Relaxed structures from a DFT study of self-trapped holes (a peroxide at charge +2) in amorphous In-Ga oxide (In:Ga = 2:1)

They can include metastable forms and reference structures, such as a clean host or a free molecule. Learned potentials proposed many of the starting structures, and made any amorphous part.

A periodic cell (Ga24In48O108, charge +2), relaxed in r2SCAN:
180
Lattice="13.1881 0 0 0 13.1881 0 0 0 13.1881" pbc="T T T"
In 8.31 0.996 0.176
In 2.443 1.071 0.222
O 11.956 10.571 0.203
O 7.493 7.42 0.345
In 0.724 11.288 0.257
O 10.257 12.937 0.442
O 10.534 8.181 0.604
O 3.669 3.612 0.735
O 2.416 6.94 0.69
Ga 4.447 11.259 0.697
O 2.745 12.03 0.74
Ga 0.582 6.954 0.928
O 8.181 10.31 0.927
In 11.86 0.974 1.018
Ga 8.78 8.571 0.953
O 0.662 0.338 1.082
In 10.032 4.097 1.131
O 6.353 2.046 1.318
O 11.849 3.064 1.293
Ga 0.212 3.994 1.347
O 0.357 8.714 1.418
O 7.581 4.87 1.499
Ga 11.752 9.325 1.541
O 9.001 2.433 1.831
O 5.571 8.451 1.861
O 7.792 13.071 1.896
O 13.015 5.739 2.101
In 9.444 11.863 2.14
O 3.4 1.067 2.314
O 5.239 11.454 2.339
In 5.775 0.312 2.405
Ga 7.158 3.309 2.412
In 6.772 6.69 2.394
In 3.57 7.655 2.351
O 4.686 5.961 2.561
O 0.519 11.201 2.552
In 3.461 3.137 2.706
O 1.345 3.508 2.688
O 10.094 5.348 2.801
O 8.29 8.264 2.752
In 6.768 10.037 2.807
O 10.904 10.474 2.819
In 1.967 12.744 2.835
O 2.915 9.522 2.881
O 10.985 0.225 2.961
O 11.763 8.129 3.267
O 5.437 3.5 3.412
Ga 11.459 6.311 3.549
In 0.86 9.194 3.452
In 9.663 1.742 3.691
O 8.456 10.803 3.837
In 1.244 5.205 3.929
O 1.862 7.248 3.946
In 9.85 8.897 4.002
In 12.223 11.985 4
O 7.933 3.112 4.159
O 0.587 0.279 4.33
Ga 4.999 5.264 4.299
O 6.927 5.83 4.264
Ga 3.822 10.23 4.3
O 5.697 0.637 4.429
O 3.168 11.936 4.405
O 3.126 4.385 4.461
In 8.891 5.026 4.608
O 5.572 9.816 4.622
O 10.664 3.315 4.66
O 12.613 5.559 4.806
O 10.019 6.844 4.963
O 8.794 0.459 5.075
O 0.106 10.299 5.101
In 6.132 2.538 5.225
O 4.612 6.841 5.357
In 8.987 11.592 5.741
In 4.203 13.148 5.724
O 2.91 9.532 5.793
O 11.102 11.855 5.843
In 2.743 7.417 5.939
Ga 0.88 0.983 5.97
O 9.822 9.437 6.012
O 5.324 4.374 6.068
Ga 11.318 2.919 6.269
Ga 6.281 9.57 6.297
O 7.237 8.057 6.427
O 4.415 1.88 6.514
In 3.23 3.714 6.478
In 1.539 10.954 6.539
Ga 8.737 1.214 6.717
O 12.327 1.342 6.713
O 1.447 2.591 6.68
O 8.234 5.41 6.725
O 1.742 5.561 6.699
In 6.18 6.245 6.689
In 12.806 6.2 6.74
In 11.791 9.918 6.686
O 7.151 11.159 6.664
O 2.126 12.989 6.741
In 9.239 7.51 6.875
O 7.177 2.137 7.059
O 9.802 2.61 7.243
O 12.995 8.226 7.192
O 12.106 4.15 7.471
O 4.715 12.281 7.528
O 9.301 12.947 7.669
O 12.942 11.365 7.834
O 10.944 6.653 7.871
O 2.909 7.641 7.988
In 11.477 12.908 8.008
In 8.307 3.823 8.091
O 5.391 9.639 8.098
Ga 6.298 11.58 8.291
In 5.503 1.926 8.409
In 0.189 2.684 8.407
O 3.812 3.52 8.546
O 2.345 10.588 8.488
Ga 3.573 9.203 8.611
O 10.964 9.444 8.612
O 4.054 4.961 8.716
O 5.929 6.656 8.744
In 2.13 5.897 8.848
In 3.078 12.668 8.821
O 8.668 8.202 8.924
Ga 11.301 5.131 8.975
Ga 12.099 7.968 9.001
O 13.09 6.157 9.168
O 6.505 0.071 9.255
O 6.675 3.489 9.402
O 9.476 4.952 9.418
O 7.758 10.864 9.423
O 12.17 1.312 9.46
In 6.651 8.432 9.492
Ga 9.543 10.046 9.594
O 1.218 12.979 9.607
O 3.965 1.247 9.703
O 1.46 3.768 9.663
In 8.602 13.018 9.714
O 8.972 1.974 9.796
In 0.517 10.961 9.849
O 10.505 11.935 9.779
Ga 9.133 6.712 9.961
O 0.088 8.924 10.068
In 5.587 5.261 10.336
Ga 2.881 2.662 10.398
O 11.854 4.037 10.375
O 3.509 8.733 10.411
O 4.173 11.649 10.395
O 10.819 7.198 10.569
Ga 0.173 0.667 10.948
In 10.732 2.376 10.917
O 7.575 6.552 10.866
Ga 7.728 2.812 10.967
O 2.073 6.205 10.982
In 5.345 0.011 11.197
In 0.295 4.991 11.172
O 4.021 3.826 11.272
In 1.524 8.174 11.319
O 6.339 9.284 11.324
Ga 3.582 10.275 11.408
O 1.659 1.724 11.54
O 9.504 9.96 11.457
O 12.893 12.096 11.53
O 6.755 1.486 11.797
O 1.709 10.242 11.787
O 8.553 12.647 11.768
O 6.707 4.13 11.904
In 10.783 11.663 11.967
O 12.048 1.395 12.125
In 7.581 10.804 12.058
O 4.922 6.308 12.152
O 9.176 2.818 12.337
O 12.922 6.894 12.433
Ga 11.058 7.063 12.385
O 4.271 1.026 12.629
In 3.158 5.263 12.731
In 7.92 5.576 12.679
In 5.278 2.821 12.835
O 10.036 5.567 12.814
In 5.543 8.131 12.839
O 5.838 11.847 12.762
O 1.075 4.451 12.995
O 4.081 9.643 13.07

A periodic cell (Ga24In48O108, charge +2), relaxed in HSE06:
180
Lattice="13.1881 0 0 0 13.1881 0 0 0 13.1881" pbc="T T T"
In 2.43 0.962 0.197
In 8.351 0.997 0.155
O 11.955 10.558 0.224
O 7.493 7.392 0.35
In 0.707 11.272 0.282
O 10.271 12.914 0.423
O 10.521 8.184 0.577
O 2.418 6.952 0.696
Ga 4.487 11.272 0.693
O 2.77 12.011 0.727
O 3.831 3.791 0.79
Ga 0.588 6.968 0.936
Ga 8.771 8.551 0.949
O 8.19 10.294 0.92
O 0.624 0.25 1.028
In 11.86 0.963 0.993
In 10.068 4.086 1.167
O 11.881 3.053 1.254
Ga 0.232 4.008 1.323
O 6.338 2.016 1.357
O 7.554 4.864 1.503
O 0.345 8.705 1.48
Ga 11.738 9.299 1.556
O 9.014 2.438 1.827
O 5.584 8.454 1.833
O 7.878 13.084 1.885
O 13.026 5.737 2.085
In 9.481 11.838 2.118
O 3.255 1.129 2.247
In 3.581 7.683 2.321
O 5.312 11.467 2.316
Ga 7.131 3.314 2.42
In 6.755 6.679 2.388
In 5.921 0.274 2.461
O 4.686 6.019 2.618
O 0.549 11.203 2.576
In 3.457 3.163 2.68
O 1.362 3.553 2.667
O 8.279 8.257 2.749
O 10.089 5.304 2.839
In 6.775 10.002 2.81
O 10.914 10.47 2.83
In 1.955 12.766 2.849
O 10.992 0.217 2.943
O 2.947 9.53 2.889
O 11.671 8.1 3.241
O 5.416 3.512 3.429
In 0.908 9.225 3.469
Ga 11.414 6.303 3.599
In 9.666 1.729 3.678
O 8.454 10.797 3.82
In 1.24 5.241 3.897
O 1.863 7.273 3.965
In 9.827 8.89 4
In 12.219 11.978 3.996
O 7.92 3.103 4.153
O 0.574 0.264 4.34
Ga 4.991 5.281 4.324
O 6.92 5.832 4.255
Ga 3.828 10.249 4.315
O 5.678 0.662 4.436
O 3.232 11.975 4.36
O 3.105 4.401 4.465
In 8.848 5.018 4.616
O 5.573 9.809 4.627
O 10.67 3.265 4.667
O 12.631 5.591 4.813
O 9.983 6.816 4.978
O 8.789 0.458 5.066
O 0.1 10.291 5.105
In 6.116 2.559 5.23
O 4.615 6.839 5.417
In 8.981 11.594 5.717
In 4.198 13.154 5.741
O 2.877 9.55 5.774
O 11.084 11.831 5.821
In 2.749 7.426 5.944
Ga 0.867 0.964 5.98
O 9.812 9.415 5.999
O 5.314 4.379 6.072
Ga 11.309 2.896 6.283
Ga 6.288 9.562 6.301
O 4.405 1.884 6.513
In 3.211 3.707 6.46
O 7.228 8.046 6.462
In 1.509 10.939 6.564
O 7.151 11.159 6.646
Ga 8.716 1.216 6.705
O 12.319 1.321 6.718
O 1.446 2.565 6.688
O 8.204 5.396 6.734
O 1.748 5.574 6.727
In 6.165 6.238 6.736
In 11.769 9.914 6.678
O 2.118 12.961 6.727
In 12.823 6.192 6.756
In 9.232 7.496 6.88
O 7.158 2.136 7.056
O 9.777 2.609 7.234
O 12.966 8.225 7.181
O 12.106 4.131 7.478
O 4.71 12.281 7.534
O 9.299 12.96 7.66
O 12.916 11.362 7.829
O 10.948 6.647 7.868
O 2.898 7.666 7.986
In 11.466 12.914 8.013
In 8.307 3.817 8.096
O 5.393 9.644 8.104
Ga 6.311 11.597 8.273
In 5.483 1.958 8.407
In 0.205 2.689 8.406
O 3.822 3.575 8.508
O 2.341 10.591 8.49
Ga 3.575 9.213 8.623
O 10.949 9.441 8.601
O 4.064 4.972 8.743
In 2.154 5.907 8.846
O 5.944 6.666 8.778
In 3.076 12.665 8.83
O 8.673 8.181 8.927
Ga 11.313 5.132 8.978
Ga 12.089 7.968 8.98
O 13.1 6.15 9.149
O 6.497 0.074 9.261
O 12.187 1.325 9.445
O 6.682 3.483 9.406
O 9.488 4.946 9.396
O 7.772 10.874 9.386
In 6.673 8.446 9.479
Ga 9.549 10.073 9.585
O 1.215 12.953 9.607
O 3.946 1.264 9.67
O 1.472 3.741 9.675
In 8.599 13.023 9.707
O 8.976 1.967 9.806
In 0.501 10.958 9.835
O 10.499 11.95 9.764
Ga 9.139 6.697 9.963
O 0.081 8.931 10.043
O 11.853 4.057 10.398
In 5.6 5.263 10.352
O 3.478 8.765 10.418
O 4.117 11.687 10.447
Ga 2.874 2.635 10.452
O 10.822 7.174 10.578
Ga 0.153 0.646 10.935
In 10.734 2.39 10.909
O 7.605 6.515 10.889
Ga 7.722 2.8 10.974
O 2.06 6.221 10.966
In 5.343 0.03 11.199
In 0.322 4.975 11.16
O 4.008 3.828 11.281
In 1.497 8.174 11.293
O 6.409 9.277 11.32
O 9.512 9.995 11.441
Ga 3.531 10.292 11.432
O 12.878 12.067 11.506
O 1.633 1.685 11.555
O 6.756 1.488 11.828
O 1.677 10.208 11.835
O 8.552 12.655 11.753
O 6.707 4.126 11.909
In 10.799 11.651 11.96
O 12.012 1.36 12.099
O 4.908 6.35 12.107
In 7.597 10.822 12.069
O 9.178 2.807 12.325
O 12.931 6.899 12.444
Ga 11.066 7.037 12.391
O 4.224 1.104 12.544
In 3.175 5.292 12.716
In 7.94 5.548 12.694
O 5.855 11.879 12.749
In 5.573 8.14 12.812
In 5.285 2.834 12.861
O 10.047 5.548 12.859
O 1.109 4.442 12.972
O 4.132 9.663 13.055

A periodic cell (Ga24In48O108, charge +1, net moment 1 μB), relaxed in r2SCAN:
180
Lattice="13.1881 0 0 0 13.1881 0 0 0 13.1881" pbc="T T T"
In 2.476 0.894 0.189
In 8.315 0.957 0.25
O 7.54 7.394 0.325
O 11.955 10.602 0.348
O 2.82 11.965 0.307
In 0.758 11.234 0.374
O 10.234 12.905 0.503
O 10.568 8.185 0.586
O 2.44 6.953 0.719
Ga 4.447 11.19 0.771
O 3.709 3.602 0.918
Ga 8.817 8.552 0.944
O 8.197 10.287 0.947
Ga 0.612 7.001 0.976
In 11.873 0.938 1.068
In 10.022 4.051 1.12
O 0.708 0.364 1.211
O 11.869 3.051 1.252
Ga 0.235 3.986 1.344
O 6.37 1.99 1.366
O 7.581 4.825 1.496
O 0.394 8.748 1.522
Ga 11.762 9.286 1.628
O 5.645 8.453 1.849
O 9.013 2.389 1.862
O 7.777 13.007 1.959
O 3.574 0.872 2.057
O 13.004 5.743 2.077
In 9.46 11.837 2.195
In 6.831 6.667 2.397
In 3.636 7.664 2.359
O 5.214 11.4 2.425
In 5.786 0.266 2.501
Ga 7.129 3.293 2.457
O 4.77 5.984 2.527
O 0.688 11.28 2.612
O 1.328 3.522 2.714
O 8.328 8.236 2.749
O 10.08 5.287 2.81
O 3.062 9.582 2.777
In 6.805 10.004 2.823
In 3.378 2.881 2.926
O 10.932 10.472 2.914
O 10.974 0.211 2.989
In 1.915 13.055 3.107
O 11.643 8.064 3.204
O 5.417 3.47 3.452
Ga 11.474 6.252 3.481
In 1.069 9.327 3.496
In 9.69 1.744 3.728
In 1.288 5.247 3.92
O 1.92 7.29 3.869
O 8.466 10.766 3.883
In 12.185 11.926 4.044
In 9.847 8.845 4.052
O 7.946 3.102 4.181
Ga 3.901 10.319 4.237
Ga 4.982 5.263 4.262
O 6.965 5.819 4.285
O 0.37 0.205 4.492
O 5.714 0.666 4.508
O 2.651 1.524 4.54
O 3.155 4.486 4.484
O 3.123 11.934 4.505
O 10.654 3.319 4.737
In 8.925 4.993 4.66
O 5.602 9.792 4.654
O 12.627 5.559 4.763
O 10.025 6.802 5.027
O 8.84 0.449 5.112
O 0.075 10.28 5.114
In 6.162 2.57 5.285
O 4.638 6.876 5.321
O 2.787 9.542 5.602
In 4.044 0.214 5.706
Ga 1.156 1.228 5.798
In 8.997 11.578 5.788
In 2.768 7.465 5.909
O 11.089 11.84 5.922
O 9.831 9.411 6.049
O 5.357 4.425 6.065
Ga 11.374 2.914 6.329
Ga 6.295 9.585 6.333
In 3.278 3.795 6.517
O 7.235 8.066 6.532
In 1.562 11.077 6.458
In 6.213 6.251 6.639
Ga 8.813 1.224 6.745
O 4.506 2.046 6.686
O 1.694 5.71 6.654
In 12.764 6.194 6.702
In 11.809 9.91 6.735
O 7.173 11.158 6.71
O 12.444 1.426 6.761
O 1.509 2.753 6.807
O 8.24 5.395 6.798
O 2.11 13.086 6.824
In 9.261 7.497 6.928
O 7.251 2.128 7.093
O 12.961 8.195 7.217
O 9.855 2.619 7.318
O 12.159 4.169 7.51
O 4.795 12.479 7.544
O 9.348 12.963 7.715
O 10.952 6.618 7.934
O 12.971 11.355 7.854
O 3.003 7.685 7.97
In 11.554 12.941 7.962
O 5.411 9.67 8.145
In 8.32 3.798 8.164
Ga 6.295 11.587 8.321
In 5.604 1.755 8.437
O 2.386 10.639 8.415
In 0.251 2.638 8.462
O 3.78 4.602 8.523
O 10.936 9.4 8.637
O 5.753 6.514 8.748
Ga 3.576 9.256 8.66
In 2.145 5.965 8.799
In 3.078 12.722 8.806
Ga 11.363 5.091 9.018
Ga 12.097 7.938 9.019
O 8.637 8.138 8.955
O 13.131 6.124 9.23
O 6.525 0.037 9.388
O 6.63 3.421 9.438
O 7.813 10.904 9.446
O 12.176 1.284 9.499
O 3.843 1.423 9.496
O 9.534 4.894 9.486
In 6.609 8.285 9.5
Ga 9.572 10.079 9.639
O 1.624 3.665 9.698
O 1.253 12.932 9.723
In 8.666 12.989 9.75
O 8.948 1.962 9.848
O 10.556 11.913 9.819
In 0.529 10.938 9.862
Ga 9.165 6.669 9.983
O 0.126 8.897 10.028
O 11.941 3.983 10.41
In 5.514 5.155 10.364
O 3.499 8.814 10.447
O 4.125 11.701 10.451
O 10.838 7.181 10.598
Ga 2.908 2.486 10.701
O 7.556 6.469 10.815
In 10.729 2.38 10.947
Ga 0.11 0.597 10.993
Ga 7.7 2.76 11.034
O 2.157 6.197 10.95
In 0.431 4.929 11.145
O 3.995 3.89 11.306
In 1.523 8.124 11.324
O 6.412 9.242 11.31
In 5.373 13.161 11.286
O 9.53 9.962 11.502
Ga 3.474 10.353 11.499
O 12.905 12.024 11.595
O 1.484 1.721 11.673
O 8.542 12.644 11.808
O 6.735 1.463 11.92
O 6.686 4.095 11.94
O 1.632 10.145 11.854
In 10.815 11.655 12.032
In 7.597 10.792 12.075
O 11.921 1.249 12.152
O 4.054 1.327 12.155
O 4.948 6.288 12.187
O 9.172 2.821 12.375
Ga 11.108 7.032 12.407
O 12.979 6.921 12.465
In 7.923 5.546 12.667
O 10.045 5.555 12.825
In 5.577 8.121 12.832
In 3.205 5.242 12.863
O 5.846 11.869 12.866
In 5.269 2.84 12.958
O 1.131 4.456 13.011
O 4.123 9.61 13.072

A periodic cell (Ga24In48O108, charge +1, net moment 1 μB), relaxed in HSE06:
180
Lattice="13.1881 0 0 0 13.1881 0 0 0 13.1881" pbc="T T T"
In 2.49 0.846 0.168
In 8.342 0.958 0.242
O 7.54 7.377 0.339
O 2.854 11.938 0.264
O 11.975 10.608 0.357
In 0.762 11.241 0.393
O 10.255 12.903 0.499
O 10.555 8.207 0.561
O 2.436 6.939 0.738
Ga 4.497 11.194 0.739
O 3.752 3.651 0.923
O 8.2 10.28 0.939
Ga 0.611 7.017 0.986
Ga 8.807 8.543 0.953
In 11.892 0.932 1.054
In 10.062 4.033 1.145
O 0.708 0.311 1.169
O 11.904 3.039 1.243
Ga 0.253 4.004 1.33
O 6.357 1.993 1.393
O 7.555 4.833 1.516
O 0.379 8.742 1.582
Ga 11.752 9.286 1.629
O 5.648 8.455 1.836
O 9.027 2.393 1.859
O 7.807 13.023 1.945
O 3.535 0.89 2.044
O 13.009 5.744 2.07
In 9.47 11.837 2.183
In 3.634 7.676 2.338
In 6.811 6.669 2.406
O 5.266 11.424 2.381
In 5.826 0.27 2.519
Ga 7.104 3.309 2.469
O 4.763 6.019 2.572
O 0.721 11.287 2.623
O 1.351 3.558 2.699
O 10.079 5.249 2.832
O 8.308 8.241 2.753
O 3.086 9.579 2.797
In 6.801 9.998 2.818
In 3.379 2.896 2.911
O 10.933 10.481 2.913
O 10.98 0.213 2.979
In 1.933 13.057 3.112
O 11.565 8.046 3.176
O 5.397 3.478 3.47
Ga 11.441 6.248 3.505
In 1.098 9.353 3.511
In 9.687 1.738 3.72
In 1.282 5.275 3.904
O 1.926 7.305 3.878
O 8.46 10.773 3.865
In 9.825 8.846 4.045
In 12.188 11.934 4.04
O 7.931 3.096 4.176
Ga 4.976 5.275 4.288
O 6.954 5.813 4.28
Ga 3.899 10.315 4.266
O 0.376 0.214 4.469
O 5.714 0.683 4.509
O 2.665 1.532 4.549
O 3.135 4.501 4.494
O 3.18 11.956 4.472
In 8.894 4.987 4.661
O 5.604 9.801 4.66
O 10.638 3.289 4.75
O 12.633 5.588 4.76
O 9.996 6.782 5.029
O 8.844 0.454 5.112
O 0.073 10.292 5.115
In 6.157 2.579 5.291
O 4.638 6.865 5.376
O 2.757 9.553 5.598
In 4.054 0.211 5.71
Ga 1.168 1.211 5.788
In 8.99 11.585 5.762
In 2.769 7.471 5.906
O 11.072 11.827 5.903
O 9.817 9.395 6.03
O 5.343 4.416 6.073
Ga 11.362 2.903 6.34
Ga 6.304 9.574 6.335
In 3.267 3.751 6.477
O 7.214 8.044 6.54
In 1.532 11.062 6.489
Ga 8.804 1.225 6.744
O 4.514 2.032 6.697
O 1.662 5.757 6.657
In 6.193 6.233 6.687
In 12.75 6.205 6.701
In 11.78 9.916 6.724
O 7.186 11.146 6.706
O 12.432 1.416 6.762
O 1.503 2.733 6.8
O 8.209 5.375 6.799
O 2.111 13.059 6.806
In 9.244 7.483 6.923
O 7.243 2.128 7.097
O 12.915 8.207 7.21
O 9.838 2.618 7.32
O 12.156 4.159 7.513
O 4.79 12.461 7.545
O 9.354 12.976 7.717
O 10.948 6.611 7.924
O 12.939 11.356 7.853
O 3.009 7.705 7.963
In 11.547 12.955 7.962
In 8.319 3.795 8.167
O 5.42 9.67 8.156
Ga 6.307 11.591 8.31
In 5.609 1.767 8.449
In 0.254 2.638 8.446
O 2.378 10.64 8.413
O 3.708 4.584 8.468
O 10.891 9.396 8.617
Ga 3.578 9.268 8.673
In 2.127 6.004 8.776
O 5.749 6.504 8.79
In 3.082 12.717 8.809
O 8.613 8.06 8.929
Ga 11.369 5.093 9.017
Ga 12.067 7.947 9.004
O 13.125 6.128 9.216
O 6.521 0.039 9.384
O 7.833 10.923 9.432
O 12.196 1.296 9.493
O 3.853 1.418 9.5
O 6.646 3.417 9.456
O 9.542 4.883 9.466
In 6.621 8.278 9.487
Ga 9.603 10.159 9.641
O 1.61 3.634 9.703
O 1.253 12.915 9.709
O 10.561 11.94 9.811
In 8.665 13.007 9.753
O 8.963 1.957 9.87
In 0.511 10.946 9.852
Ga 9.158 6.641 9.986
O 0.097 8.916 10.007
O 11.928 4.007 10.432
In 5.568 5.172 10.424
O 3.449 8.845 10.453
O 4.089 11.719 10.478
O 10.826 7.164 10.606
Ga 2.917 2.489 10.702
O 2.13 6.214 10.919
O 7.576 6.418 10.855
Ga 0.117 0.595 10.982
In 10.742 2.388 10.952
Ga 7.709 2.751 11.051
In 0.457 4.897 11.114
O 4.002 3.904 11.295
In 1.475 8.128 11.3
O 6.476 9.212 11.303
In 5.372 13.167 11.279
O 9.556 10.001 11.491
Ga 3.426 10.37 11.525
O 12.897 12.022 11.571
O 1.512 1.683 11.671
O 8.559 12.648 11.802
O 6.746 1.456 11.937
O 1.598 10.119 11.895
O 6.699 4.082 11.974
In 10.835 11.661 12.04
O 11.931 1.252 12.142
In 7.622 10.794 12.068
O 4.074 1.336 12.165
O 4.934 6.308 12.19
O 9.186 2.813 12.376
Ga 11.111 7.027 12.412
O 12.981 6.959 12.481
In 7.95 5.525 12.707
In 5.601 8.126 12.819
O 5.875 11.858 12.816
In 3.206 5.249 12.856
O 10.062 5.547 12.873
In 5.274 2.837 12.972
O 1.138 4.462 12.987
O 4.159 9.615 13.054
